Relaxed structures from a DFT study of Sc in place of Ga paired with a vacancy of N at the 180° domain wall on (10-10) in wurtzite GaN

They can include metastable forms and reference structures, such as a clean host or a free molecule. Learned potentials proposed many of the starting structures, and made any amorphous part.

The defect with the wall at one place (Ga107N107Sc, charge +1), relaxed in r2SCAN+rVV10:
215
Lattice="10.3488 0 0 0 9.5308 0 0.0003 1.5883 24.8542" pbc="T T T"
N 2.847 2.295 0.969
Ga 4.826 2.295 0.986
N 8.02 2.295 0.97
Ga 10 2.295 0.989
N 2.848 5.472 0.97
Ga 4.827 5.472 0.987
N 8.018 5.472 0.97
Ga 9.997 5.472 0.994
N 2.847 8.649 0.969
Ga 4.826 8.649 0.986
N 8.02 8.649 0.97
Ga 10 8.649 0.989
N 0.28 0.707 1.866
Ga 2.22 0.707 1.851
N 5.454 0.707 1.864
Ga 7.393 0.707 1.852
N 0.28 3.882 1.867
Ga 2.22 3.883 1.852
N 5.454 3.883 1.865
Ga 7.393 3.883 1.853
N 0.28 7.061 1.867
Ga 2.22 7.06 1.852
N 5.454 7.061 1.865
Ga 7.393 7.061 1.853
N 2.859 0.707 3.692
Ga 4.805 0.707 3.706
N 8.033 0.707 3.692
Ga 9.979 0.707 3.706
N 2.858 3.883 3.692
Ga 4.804 3.883 3.707
N 8.033 3.883 3.693
Ga 9.979 3.883 3.707
N 2.858 7.06 3.692
Ga 4.804 7.061 3.707
N 8.033 7.06 3.693
Ga 9.979 7.061 3.707
N 0.272 2.295 4.611
Ga 2.218 2.295 4.599
N 5.446 2.295 4.611
Ga 7.392 2.295 4.6
N 0.272 5.472 4.609
Ga 2.218 5.472 4.598
N 5.446 5.472 4.61
Ga 7.392 5.472 4.6
N 0.272 8.649 4.61
Ga 2.218 8.649 4.598
N 5.446 8.649 4.61
Ga 7.392 8.649 4.6
N 2.869 2.295 6.438
N 8.042 2.295 6.439
N 2.869 5.471 6.437
N 8.042 5.472 6.439
N 2.869 8.649 6.437
N 8.042 8.649 6.439
Ga 4.808 2.295 6.453
Ga 9.982 2.295 6.453
Ga 4.808 5.472 6.453
Ga 9.982 5.471 6.451
Ga 4.808 8.649 6.453
Ga 9.982 8.649 6.451
N 0.262 0.706 7.33
Ga 2.241 0.707 7.318
N 5.436 0.707 7.333
Ga 7.414 0.707 7.32
N 0.262 3.884 7.33
Ga 2.241 3.883 7.318
N 5.435 3.883 7.333
Ga 7.414 3.883 7.32
N 0.263 7.06 7.326
Ga 2.242 7.06 7.316
N 5.435 7.06 7.332
Ga 7.414 7.06 7.32
Ga 0.328 0.706 9.266
N 2.307 0.706 9.265
Ga 5.502 0.707 9.27
N 7.48 0.707 9.268
Ga 0.328 3.884 9.266
N 2.307 3.884 9.265
Ga 5.502 3.883 9.27
N 7.48 3.883 9.268
Ga 0.328 7.06 9.26
N 2.307 7.06 9.263
Ga 5.501 7.06 9.269
N 7.479 7.061 9.268
Ga 2.935 2.295 10.135
Ga 8.11 2.295 10.136
Ga 2.936 5.473 10.135
Ga 8.109 5.472 10.137
Ga 2.936 8.648 10.135
Ga 8.109 8.649 10.137
N 4.876 2.295 10.162
N 10.049 2.295 10.155
N 4.876 5.472 10.161
N 10.049 5.475 10.151
N 4.876 8.649 10.161
N 10.049 8.646 10.151
Ga 0.356 2.295 11.979
N 2.301 2.295 11.988
Ga 5.529 2.295 11.989
N 7.475 2.295 11.994
Ga 0.358 5.48 11.974
N 2.302 5.474 11.987
Ga 5.527 5.474 11.988
N 7.473 5.472 11.993
Ga 0.358 8.641 11.974
N 2.302 8.647 11.987
Ga 5.527 8.647 11.988
N 7.473 8.649 11.993
Ga 2.938 3.885 12.889
N 4.888 3.884 12.907
Ga 8.117 3.885 12.885
N 10.063 3.894 12.882
Ga 2.939 7.06 12.895
N 4.888 7.06 12.908
Ga 8.113 7.06 12.896
N 10.062 7.06 12.903
Ga 2.938 10.236 12.889
N 4.888 10.237 12.907
Ga 8.117 10.236 12.886
N 10.063 10.227 12.882
Ga 0.357 3.902 14.697
N 2.308 3.881 14.739
Ga 5.525 3.898 14.728
N 7.471 3.891 14.749
Ga 0.358 7.06 14.728
N 2.303 7.06 14.74
Ga 5.526 7.06 14.733
N 7.478 7.061 14.742
Ga 0.358 10.219 14.697
N 2.308 10.24 14.739
Ga 5.525 10.222 14.728
N 7.471 10.231 14.75
N 10.026 2.295 15.546
Ga 2.961 2.295 15.643
Ga 8.112 2.295 15.596
Ga 8.125 8.642 15.65
N 4.93 2.295 15.656
Ga 2.938 5.474 15.653
N 4.887 5.474 15.659
Ga 8.125 5.479 15.65
N 10.071 5.471 15.658
Ga 2.938 8.647 15.653
N 4.887 8.647 15.659
N 10.071 8.65 15.658
Sc 0.33 2.295 17.492
N 2.4 2.295 17.493
Ga 5.478 2.295 17.497
Ga 0.357 5.496 17.494
N 2.309 5.469 17.495
Ga 5.525 5.484 17.485
N 7.472 5.468 17.483
Ga 0.358 8.624 17.494
Ga 5.525 8.636 17.486
N 2.309 8.651 17.495
N 7.472 8.652 17.483
Ga 2.961 3.893 18.421
N 4.929 3.888 18.417
Ga 8.104 3.915 18.434
Ga 2.942 7.06 18.418
N 4.891 7.06 18.414
Ga 8.125 7.06 18.421
N 10.067 7.06 18.418
Ga 2.961 10.228 18.421
N 4.929 10.233 18.417
Ga 8.105 10.203 18.435
N 10.022 3.971 18.47
N 10.022 10.149 18.47
N 2.305 3.885 20.245
N 7.47 3.873 20.247
N 2.302 7.06 20.247
N 7.478 7.06 20.242
N 2.305 10.235 20.245
N 7.47 10.247 20.247
Ga 0.352 3.903 20.291
Ga 5.523 3.883 20.274
Ga 0.354 7.06 20.264
Ga 5.525 7.06 20.256
Ga 0.352 10.217 20.291
Ga 5.523 10.237 20.275
Ga 2.939 2.295 21.168
N 4.885 2.295 21.169
Ga 8.126 2.295 21.174
N 10.069 2.295 21.17
Ga 2.943 5.476 21.169
N 4.89 5.474 21.166
Ga 8.123 5.478 21.169
N 10.064 5.483 21.19
Ga 2.943 8.645 21.17
N 4.89 8.647 21.167
Ga 8.123 8.642 21.17
N 10.064 8.637 21.19
Ga 0.351 2.295 23.029
N 2.29 2.295 22.995
Ga 5.522 2.295 23.023
N 7.464 2.295 22.994
Ga 0.352 5.476 23.036
N 2.291 5.472 22.997
Ga 5.522 5.473 23.021
N 7.463 5.47 22.991
Ga 0.352 8.644 23.036
N 2.292 8.648 22.997
Ga 5.522 8.648 23.021
N 7.463 8.65 22.991
Ga 2.917 3.883 23.889
N 4.896 3.884 23.891
Ga 8.091 3.884 23.89
N 10.069 3.883 23.895
Ga 2.918 7.06 23.89
N 4.897 7.06 23.892
Ga 8.091 7.06 23.889
N 10.069 7.06 23.905
Ga 2.917 10.237 23.889
N 4.896 10.237 23.891
Ga 8.091 10.237 23.89
N 10.069 10.237 23.895

The defect with the wall at one place (Ga107N107Sc, charge +1), relaxed in r2SCAN+rVV10:
215
Lattice="10.3488 0 0 0 9.5308 0 0.0003 1.5883 24.8542" pbc="T T T"
N 2.866 2.295 0.971
Ga 4.844 2.295 0.976
N 8.039 2.295 0.978
Ga 10.019 2.295 0.971
N 2.865 5.472 0.972
Ga 4.843 5.472 0.976
N 8.039 5.472 0.975
Ga 10.019 5.471 0.974
N 2.865 8.649 0.972
Ga 4.843 8.649 0.976
N 8.039 8.649 0.975
Ga 10.019 8.649 0.974
Ga 2.237 0.707 1.843
Ga 7.41 0.705 1.848
Ga 2.237 3.883 1.843
Ga 7.41 3.884 1.848
Ga 2.237 7.06 1.843
Ga 7.41 7.06 1.845
N 0.296 0.708 1.862
N 5.471 0.706 1.868
N 0.296 3.882 1.862
N 5.471 3.884 1.868
N 0.296 7.06 1.864
N 5.47 7.06 1.87
N 2.872 0.707 3.694
Ga 4.816 0.707 3.695
N 8.045 0.703 3.707
Ga 9.992 0.712 3.687
N 2.872 3.882 3.694
Ga 4.816 3.882 3.695
N 8.045 3.886 3.707
Ga 9.992 3.878 3.687
N 2.87 7.06 3.695
Ga 4.814 7.06 3.696
N 8.047 7.06 3.702
Ga 9.993 7.06 3.69
N 0.284 2.295 4.611
Ga 2.235 2.295 4.601
N 5.458 2.295 4.614
Ga 7.405 2.295 4.605
N 0.283 5.465 4.596
Ga 2.234 5.469 4.597
N 5.459 5.473 4.618
Ga 7.404 5.476 4.603
N 5.459 8.648 4.617
Ga 7.404 8.644 4.603
N 0.283 8.655 4.596
Ga 2.234 8.651 4.597
N 2.866 2.295 6.446
Ga 4.813 2.295 6.439
Ga 9.995 2.295 6.437
N 2.867 5.467 6.443
Ga 4.809 5.46 6.438
Ga 10.002 5.459 6.415
N 2.867 8.653 6.443
Ga 4.809 8.66 6.438
Ga 10.002 8.661 6.415
N 8.044 2.295 6.451
N 8.043 5.484 6.476
N 8.043 8.636 6.475
N 0.292 7.06 7.297
Ga 2.237 7.06 7.339
N 0.277 0.706 7.364
Ga 2.229 0.709 7.358
N 5.455 0.708 7.364
Ga 7.398 0.712 7.357
N 0.277 3.883 7.364
Ga 2.229 3.881 7.359
N 5.455 3.882 7.364
Ga 7.398 3.877 7.357
N 5.433 7.06 7.374
Ga 7.354 7.06 7.358
N 2.867 0.71 9.196
Ga 4.809 0.715 9.191
N 8.039 0.686 9.197
Ga 9.999 0.725 9.199
N 2.867 3.879 9.196
Ga 4.809 3.875 9.191
N 8.039 3.904 9.197
Ga 9.999 3.864 9.199
N 2.83 7.06 9.198
Ga 4.774 7.06 9.2
Sc 9.93 7.06 9.198
N 0.277 2.295 10.121
Ga 2.229 2.295 10.12
N 5.455 2.295 10.115
Ga 7.396 2.295 10.125
Ga 2.236 5.455 10.129
N 5.433 5.478 10.113
Ga 7.355 5.473 10.115
N 5.433 8.642 10.113
Ga 7.355 8.646 10.115
Ga 2.236 8.665 10.129
N 0.291 5.418 10.152
N 0.29 8.702 10.152
N 8.045 2.295 11.944
N 8.043 5.486 11.924
N 8.043 8.634 11.924
N 2.865 2.295 11.951
Ga 4.813 2.295 11.958
Ga 9.997 2.295 11.965
N 2.868 5.471 11.957
Ga 4.811 5.473 11.971
Ga 10.002 5.457 11.985
N 2.868 8.649 11.957
Ga 4.812 8.647 11.971
Ga 10.002 8.663 11.985
N 0.28 3.875 12.886
Ga 2.227 3.88 12.874
N 5.456 3.884 12.864
Ga 7.397 3.88 12.861
N 0.278 7.06 12.873
Ga 2.227 7.06 12.873
N 5.456 7.06 12.87
Ga 7.397 7.06 12.872
N 0.28 10.245 12.886
Ga 2.227 10.24 12.874
N 5.456 10.236 12.864
Ga 7.397 10.24 12.861
N 2.881 3.882 14.7
Ga 4.821 3.883 14.722
N 8.054 3.887 14.686
Ga 9.996 3.881 14.734
N 2.879 7.06 14.7
Ga 4.819 7.06 14.725
N 8.056 7.06 14.692
Ga 9.997 7.06 14.729
N 2.881 10.238 14.7
Ga 4.821 10.237 14.722
N 8.054 10.233 14.685
Ga 9.996 10.24 14.734
N 0.273 2.295 15.605
Ga 2.254 2.295 15.595
N 5.451 2.295 15.59
Ga 7.427 2.295 15.583
N 0.274 5.472 15.598
Ga 2.255 5.471 15.593
N 5.45 5.471 15.592
Ga 7.427 5.472 15.589
N 0.274 8.649 15.598
Ga 2.255 8.649 15.593
N 5.45 8.649 15.592
Ga 7.427 8.648 15.589
N 2.325 2.295 17.53
Ga 5.52 2.295 17.54
N 7.5 2.295 17.519
Ga 0.345 5.472 17.547
N 2.324 5.471 17.529
Ga 5.519 5.471 17.542
N 7.499 5.472 17.523
Ga 0.345 8.648 17.547
N 2.324 8.649 17.529
Ga 5.519 8.649 17.542
N 7.499 8.649 17.524
Ga 0.346 2.295 17.55
Ga 2.952 3.883 18.411
N 4.892 3.882 18.421
Ga 8.126 3.883 18.407
N 10.065 3.884 18.425
Ga 2.951 7.06 18.41
N 4.892 7.06 18.422
Ga 8.126 7.06 18.408
N 10.065 7.06 18.424
Ga 2.952 10.237 18.411
N 4.892 10.238 18.421
Ga 8.126 10.237 18.407
N 10.065 10.236 18.425
N 7.487 3.883 20.249
N 7.487 7.06 20.25
N 7.487 10.237 20.249
Ga 0.366 3.884 20.266
N 2.313 3.883 20.252
Ga 5.541 3.883 20.264
Ga 0.366 7.06 20.265
N 2.313 7.06 20.251
Ga 5.541 7.06 20.264
Ga 0.366 10.236 20.266
N 2.313 10.237 20.252
Ga 5.541 10.237 20.264
Ga 2.953 2.295 21.159
N 4.9 2.295 21.169
Ga 8.128 2.295 21.158
N 10.074 2.295 21.17
Ga 2.953 5.472 21.159
N 4.9 5.471 21.169
Ga 8.128 5.471 21.158
N 10.074 5.472 21.17
Ga 2.954 8.648 21.159
N 4.9 8.649 21.169
Ga 8.128 8.649 21.158
N 10.074 8.648 21.17
Ga 0.363 2.295 23.012
N 2.303 2.295 22.998
Ga 5.538 2.295 23.012
N 7.478 2.295 22.998
Ga 0.363 5.472 23.012
N 2.303 5.472 22.998
Ga 5.538 5.472 23.012
N 7.478 5.471 22.998
Ga 0.363 8.648 23.013
N 2.303 8.649 22.998
Ga 5.538 8.649 23.012
N 7.478 8.649 22.998
Ga 2.932 3.883 23.879
N 4.911 3.883 23.893
Ga 8.104 3.883 23.881
N 10.083 3.883 23.89
Ga 2.932 7.06 23.879
N 4.911 7.06 23.893
Ga 8.105 7.06 23.88
N 10.084 7.06 23.892
Ga 2.932 10.237 23.879
N 4.911 10.237 23.893
Ga 8.105 10.237 23.88
N 10.084 10.237 23.892

The defect with the wall at one place (Ga107N107Sc, charge +1), relaxed in r2SCAN+rVV10:
215
Lattice="10.3488 0 0 0 9.5308 0 0.0003 1.5883 24.8542" pbc="T T T"
N 2.855 2.295 0.967
Ga 4.834 2.295 0.974
N 8.029 2.295 0.969
Ga 10.008 2.294 0.972
N 2.855 5.472 0.967
Ga 4.834 5.472 0.974
N 8.029 5.472 0.969
Ga 10.008 5.473 0.973
N 2.855 8.649 0.968
Ga 4.834 8.649 0.975
N 8.029 8.649 0.969
Ga 10.008 8.649 0.974
Ga 2.227 0.707 1.84
Ga 7.401 0.706 1.842
Ga 2.227 3.883 1.839
Ga 7.401 3.883 1.84
Ga 2.227 7.06 1.84
Ga 7.401 7.06 1.842
N 0.287 0.706 1.859
N 5.462 0.706 1.862
N 0.288 3.883 1.855
N 5.462 3.883 1.861
N 0.287 7.06 1.859
N 5.462 7.06 1.862
N 2.866 0.707 3.689
Ga 4.812 0.707 3.695
N 8.041 0.707 3.692
Ga 9.988 0.707 3.692
N 2.867 3.883 3.687
Ga 4.812 3.883 3.693
N 8.04 3.883 3.69
Ga 9.987 3.883 3.686
N 2.866 7.06 3.689
Ga 4.812 7.06 3.695
N 8.041 7.06 3.692
Ga 9.988 7.06 3.692
N 0.279 2.298 4.598
Ga 2.225 2.296 4.586
N 5.454 2.295 4.607
Ga 7.399 2.296 4.588
N 0.279 5.469 4.598
Ga 2.225 5.47 4.586
N 5.454 5.471 4.607
Ga 7.399 5.471 4.588
N 0.278 8.649 4.603
Ga 2.224 8.649 4.585
N 5.456 8.649 4.608
Ga 7.401 8.649 4.589
N 2.877 2.299 6.432
Ga 4.814 2.299 6.441
N 8.049 2.296 6.439
Ga 9.99 2.301 6.431
N 2.877 5.468 6.432
Ga 4.814 5.467 6.441
N 8.049 5.471 6.439
Ga 9.99 5.466 6.431
N 2.879 8.649 6.43
Ga 4.815 8.649 6.44
N 8.05 8.649 6.445
Ga 9.994 8.649 6.439
N 0.278 0.715 7.303
Ga 2.256 0.708 7.303
N 5.438 0.708 7.331
Ga 7.411 0.71 7.301
N 0.265 3.883 7.328
Ga 2.246 3.883 7.313
N 5.442 3.883 7.333
Ga 7.42 3.883 7.317
N 0.278 7.051 7.303
Ga 2.256 7.059 7.303
N 5.438 7.059 7.332
Ga 7.411 7.057 7.302
Ga 0.336 0.73 9.225
Ga 0.336 7.037 9.225
N 2.318 0.703 9.259
Ga 5.493 0.721 9.263
N 7.467 0.72 9.275
Ga 0.331 3.883 9.262
N 2.307 3.883 9.264
Ga 5.5 3.883 9.267
N 7.482 3.884 9.27
Ga 5.493 7.046 9.263
N 7.467 7.047 9.276
N 2.319 7.064 9.259
Ga 8.12 8.649 10.027
N 10.016 8.649 10.03
Ga 2.931 2.297 10.143
Ga 8.118 2.303 10.144
Ga 2.931 5.469 10.143
Ga 8.118 5.464 10.144
Ga 2.957 8.649 10.134
N 4.872 2.298 10.163
N 10.056 2.293 10.161
N 4.872 5.469 10.163
N 10.056 5.474 10.161
N 4.917 8.649 10.166
Ga 0.355 2.316 12.002
N 2.302 2.292 11.993
Ga 5.523 2.306 11.993
N 7.467 2.289 11.985
Ga 0.355 5.449 12.002
N 2.303 5.475 11.993
Ga 5.522 5.46 11.993
N 7.467 5.477 11.985
Sc 0.323 8.648 11.988
N 2.388 8.648 11.991
Ga 5.499 8.649 12.008
Ga 2.933 3.883 12.915
N 4.885 3.883 12.913
Ga 8.117 3.882 12.92
N 10.059 3.883 12.915
Ga 8.092 7.035 12.934
Ga 2.954 7.053 12.918
N 4.921 7.056 12.916
Ga 2.953 10.244 12.918
N 4.921 10.241 12.916
Ga 8.09 10.258 12.932
N 10.014 6.976 12.967
N 10.013 10.32 12.966
N 2.297 3.883 14.746
N 7.473 3.883 14.742
N 2.3 7.058 14.744
N 7.465 7.07 14.749
N 2.3 10.239 14.743
N 7.465 10.227 14.749
Ga 0.35 3.883 14.76
Ga 5.522 3.883 14.754
Ga 0.349 7.042 14.787
Ga 5.519 7.06 14.772
Ga 5.519 10.237 14.772
Ga 0.348 10.255 14.786
Ga 2.934 2.298 15.674
N 4.884 2.297 15.665
Ga 8.114 2.3 15.674
N 10.058 2.306 15.686
Ga 2.934 5.468 15.675
N 4.884 5.469 15.665
Ga 8.114 5.465 15.675
N 10.059 5.46 15.687
Ga 2.93 8.649 15.673
N 4.879 8.649 15.667
Ga 8.116 8.649 15.681
N 10.063 8.648 15.668
Ga 0.35 2.299 17.523
N 2.298 2.295 17.501
Ga 5.52 2.296 17.509
N 7.47 2.293 17.495
Ga 0.35 5.467 17.523
N 2.298 5.471 17.501
Ga 5.52 5.471 17.509
N 7.47 5.473 17.496
Ga 0.349 8.649 17.516
N 2.296 8.648 17.5
Ga 5.52 8.649 17.511
N 7.47 8.648 17.499
Ga 2.937 3.883 18.424
N 4.885 3.883 18.416
Ga 8.109 3.883 18.422
N 10.056 3.883 18.429
Ga 2.936 7.06 18.422
N 4.884 7.06 18.416
Ga 8.11 7.059 18.423
N 10.058 7.06 18.419
Ga 2.936 10.237 18.422
N 4.884 10.237 18.416
Ga 8.11 10.237 18.423
N 10.058 10.237 18.419
N 7.47 3.883 20.249
N 2.297 7.06 20.25
N 7.471 7.06 20.249
N 2.297 10.237 20.25
N 7.471 10.237 20.249
Ga 0.347 3.883 20.266
N 2.297 3.883 20.252
Ga 5.521 3.883 20.259
Ga 0.347 7.06 20.261
Ga 5.521 7.06 20.258
Ga 0.347 10.237 20.261
Ga 5.521 10.237 20.258
Ga 2.941 2.294 21.163
N 4.886 2.294 21.166
Ga 8.115 2.295 21.162
N 10.06 2.293 21.169
Ga 2.941 5.472 21.163
N 4.886 5.472 21.166
Ga 8.115 5.471 21.162
N 10.06 5.473 21.169
Ga 2.941 8.649 21.162
N 4.886 8.649 21.166
Ga 8.115 8.649 21.162
N 10.059 8.649 21.168
Ga 0.35 2.294 23.013
N 2.29 2.294 22.996
Ga 5.524 2.294 23.011
N 7.464 2.295 22.995
Ga 0.35 5.472 23.013
N 2.29 5.472 22.995
Ga 5.524 5.472 23.011
N 7.464 5.471 22.995
Ga 0.35 8.649 23.012
N 2.29 8.649 22.995
Ga 5.524 8.649 23.011
N 7.464 8.649 22.995
Ga 2.919 3.883 23.879
N 4.898 3.883 23.888
Ga 8.093 3.883 23.88
N 10.072 3.883 23.887
Ga 2.92 7.06 23.879
N 4.898 7.06 23.888
Ga 8.093 7.06 23.88
N 10.072 7.061 23.888
Ga 2.919 10.237 23.88
N 4.898 10.237 23.888
Ga 8.093 10.237 23.88
N 10.072 10.236 23.889

The defect with the wall at one place (Ga107N107Sc, charge +1), relaxed in r2SCAN+rVV10:
215
Lattice="10.3488 0 0 0 9.5308 0 0.0003 1.5883 24.8542" pbc="T T T"
N 2.858 2.294 0.968
Ga 4.837 2.295 0.975
N 8.031 2.295 0.971
Ga 10.01 2.294 0.974
N 2.858 5.472 0.968
Ga 4.837 5.471 0.975
N 8.031 5.471 0.971
Ga 10.01 5.472 0.974
N 2.858 8.648 0.969
Ga 4.837 8.648 0.974
N 8.031 8.648 0.97
Ga 10.01 8.648 0.974
Ga 2.231 0.706 1.843
Ga 7.406 0.706 1.847
Ga 2.231 3.883 1.842
Ga 2.231 7.06 1.843
Ga 7.406 7.06 1.847
N 0.291 0.706 1.86
N 5.466 0.706 1.862
N 0.291 3.883 1.859
N 5.466 3.883 1.863
Ga 7.406 3.883 1.85
N 0.291 7.06 1.86
N 5.466 7.06 1.862
N 2.872 0.706 3.69
Ga 4.817 0.706 3.694
N 8.046 0.706 3.695
Ga 9.991 0.706 3.692
N 2.873 3.883 3.688
Ga 4.818 3.883 3.696
N 8.044 3.883 3.702
Ga 9.99 3.883 3.69
N 2.872 7.06 3.69
Ga 4.817 7.06 3.694
N 8.046 7.06 3.695
Ga 9.991 7.06 3.692
N 0.286 2.296 4.602
Ga 2.236 2.296 4.593
N 5.461 2.293 4.61
Ga 7.41 2.291 4.607
N 0.286 5.47 4.602
Ga 2.236 5.47 4.593
N 5.461 5.473 4.61
Ga 7.41 5.475 4.607
N 0.287 8.648 4.603
Ga 2.236 8.648 4.593
N 5.461 8.648 4.609
Ga 7.411 8.648 4.603
N 2.878 2.297 6.436
Ga 4.827 2.295 6.438
Ga 9.996 2.299 6.428
N 2.878 5.469 6.436
Ga 4.827 5.471 6.438
Ga 9.996 5.467 6.428
N 2.874 8.648 6.44
Ga 4.822 8.648 6.434
N 8.055 8.648 6.449
Ga 10.003 8.648 6.431
N 8.046 2.287 6.459
N 8.046 5.479 6.459
N 0.286 0.714 7.343
Ga 2.232 0.712 7.329
Ga 2.232 3.883 7.338
Ga 7.404 3.883 7.347
N 0.286 7.051 7.343
Ga 2.232 7.053 7.329
N 5.468 0.7 7.361
Ga 7.412 0.691 7.364
N 0.287 3.883 7.353
N 5.459 3.883 7.36
N 5.468 7.065 7.361
Ga 7.412 7.075 7.364
N 2.904 0.717 9.174
Ga 4.845 0.721 9.184
N 8.047 0.675 9.234
Ga 9.992 0.711 9.169
N 2.878 3.883 9.187
Ga 4.818 3.883 9.193
N 8.058 3.883 9.192
Ga 9.998 3.883 9.185
N 2.904 7.048 9.174
Ga 4.845 7.045 9.184
N 8.047 7.091 9.234
Ga 9.992 7.054 9.169
N 0.318 8.648 10
Ga 2.271 8.648 9.992
N 0.269 2.291 10.076
Ga 2.247 2.295 10.062
N 5.452 2.299 10.08
Ga 7.431 2.295 10.068
N 0.269 5.475 10.076
Ga 2.247 5.47 10.062
N 5.452 5.467 10.08
Ga 7.431 5.471 10.068
N 5.468 8.648 10.136
Ga 7.44 8.648 10.234
Ga 4.852 8.648 11.924
Ga 0.31 2.325 12.017
N 2.29 2.312 12.011
Ga 5.512 2.298 12.016
N 7.487 2.273 12.014
Ga 0.31 5.44 12.017
N 2.29 5.454 12.011
Ga 5.512 5.468 12.016
N 7.487 5.493 12.014
Sc 0.412 8.648 12.029
N 2.604 8.648 11.952
Ga 2.938 3.883 12.905
N 4.88 3.883 12.905
Ga 8.105 3.883 12.908
N 10.037 3.883 12.922
N 4.865 7.03 12.923
Ga 8.114 7.098 12.874
Ga 8.114 10.199 12.874
N 4.865 10.266 12.923
Ga 2.914 6.971 12.957
N 10.041 6.986 12.962
Ga 2.914 10.325 12.957
N 10.041 10.311 12.962
N 2.295 3.883 14.743
N 7.462 3.883 14.735
N 7.468 7.08 14.708
N 7.468 10.216 14.708
Ga 0.346 3.883 14.763
Ga 5.518 3.883 14.753
Ga 0.328 7.038 14.798
N 2.276 7.058 14.763
Ga 5.525 7.069 14.752
N 2.276 10.238 14.763
Ga 5.525 10.228 14.752
Ga 0.328 10.258 14.798
Ga 2.931 2.302 15.682
N 4.881 2.289 15.654
Ga 8.101 2.294 15.651
N 10.046 2.31 15.686
Ga 2.931 5.463 15.682
N 4.881 5.476 15.654
Ga 8.101 5.472 15.651
N 10.046 5.456 15.686
Ga 2.927 8.648 15.678
N 4.875 8.648 15.657
Ga 8.103 8.648 15.667
N 10.05 8.648 15.671
Ga 0.341 2.3 17.523
N 2.291 2.296 17.503
Ga 5.517 2.293 17.501
N 7.465 2.289 17.481
Ga 0.341 5.466 17.523
N 2.291 5.47 17.503
Ga 5.517 5.473 17.501
N 7.465 5.476 17.481
Ga 0.342 8.648 17.517
N 2.291 8.648 17.501
Ga 5.514 8.648 17.505
N 7.463 8.648 17.49
Ga 2.933 3.883 18.427
N 4.881 3.883 18.409
Ga 8.102 3.883 18.408
N 10.05 3.883 18.428
Ga 2.931 7.059 18.424
N 4.879 7.06 18.411
Ga 8.104 7.059 18.415
N 10.053 7.059 18.419
Ga 2.931 10.237 18.424
N 4.879 10.237 18.411
Ga 8.104 10.237 18.415
N 10.053 10.237 18.419
N 7.468 3.883 20.239
N 7.468 7.059 20.244
N 7.468 10.237 20.244
Ga 0.343 3.883 20.265
N 2.293 3.883 20.252
Ga 5.518 3.883 20.253
Ga 0.343 7.06 20.261
N 2.293 7.06 20.251
Ga 5.518 7.06 20.254
Ga 0.343 10.237 20.261
N 2.293 10.237 20.25
Ga 5.518 10.237 20.254
Ga 2.938 2.294 21.164
N 4.883 2.295 21.163
Ga 8.111 2.295 21.158
N 10.057 2.293 21.169
Ga 2.938 5.472 21.164
N 4.883 5.471 21.163
Ga 8.111 5.471 21.158
N 10.057 5.472 21.169
Ga 2.938 8.648 21.163
N 4.883 8.648 21.163
Ga 8.111 8.648 21.16
N 10.057 8.648 21.167
Ga 0.348 2.294 23.013
N 2.289 2.294 22.996
Ga 5.524 2.295 23.009
N 7.464 2.295 22.993
Ga 0.348 5.472 23.013
N 2.289 5.471 22.996
Ga 5.524 5.471 23.009
N 7.464 5.471 22.993
Ga 0.348 8.648 23.012
N 2.289 8.648 22.996
Ga 5.524 8.648 23.009
N 7.464 8.648 22.994
Ga 2.919 3.883 23.881
N 4.898 3.883 23.887
Ga 8.092 3.883 23.881
N 10.071 3.883 23.888
Ga 2.919 7.06 23.881
N 4.898 7.059 23.887
Ga 8.092 7.059 23.881
N 10.071 7.06 23.888
Ga 2.919 10.236 23.881
N 4.898 10.237 23.887
Ga 8.092 10.237 23.881
N 10.071 10.236 23.888
